Mg2CdAsI3 (P4/mmm)

Mg2CdAsI3 was derived from Mg2CdAsBr3 (P4/mmm; itself a randomly generated crystal) by replacing Br by I.

How was it computed?
Structure relaxed by PBE in the program Quantum ESPRESSO. Relaxed separately: the machine-learned potential PET-OMAD-S.

Computing times, on virtual CPUs of a shared server
Method | k-points | One run
PBE (Quantum ESPRESSO) | 7×7×7 | 3.5 min on 2 CPUs
LAK (VASP) | 7×7×7 | not given
HSE06 (VASP) | 4×4×4 | not given
PET-OMAD-S | n/a | under 1 s on 1 CPU
One run is the wall time to compute the 7-atom cell from scratch, at fixed geometry with those k-points, plus any analysis of its bands, orbitals and charges, which differs between methods.

A machine-learned potential finds that this structure, once disturbed, distorts and gains at least 136 meV per atom. The density of states is a broadened average over interpolated bands, and can be 20% or more from the value at the Fermi level itself. The orbitals' densities at the program's own Fermi level add up to more than the PBE density of states. Two such values in three are over 10% too low, and some by half. The formation energy's elemental references include the I2 molecule.

Where are the atoms?
Tetragonal, P4/mmm (No. 123), with a = 5.982 Å, c = 5.854 Å
Mg 2f (0, 1/2, 0)
As 1c (1/2, 1/2, 0)
I 1a (0, 0, 0), 2e (0, 1/2, 1/2)
Cd 1d (1/2, 1/2, 1/2)

What is known of its stability?
At 0 K, PET-OMAD-S finds a vibration that is very soft or unstable.

What does the calculation predict?
Property | PBE | PET-OMAD-S
Formation energy (eV/atom) | −0.630 | −0.664
Volume per atom (Å³) | 29.92 | 28.27
Bulk modulus (GPa) | 36 | 42
Density of states at E_F (states/eV per atom) | 0.10 | n/a
Shear modulus (GPa) | 20 | 26

It has no band gap in PBE, and the states at the Fermi level are mainly As p and I p.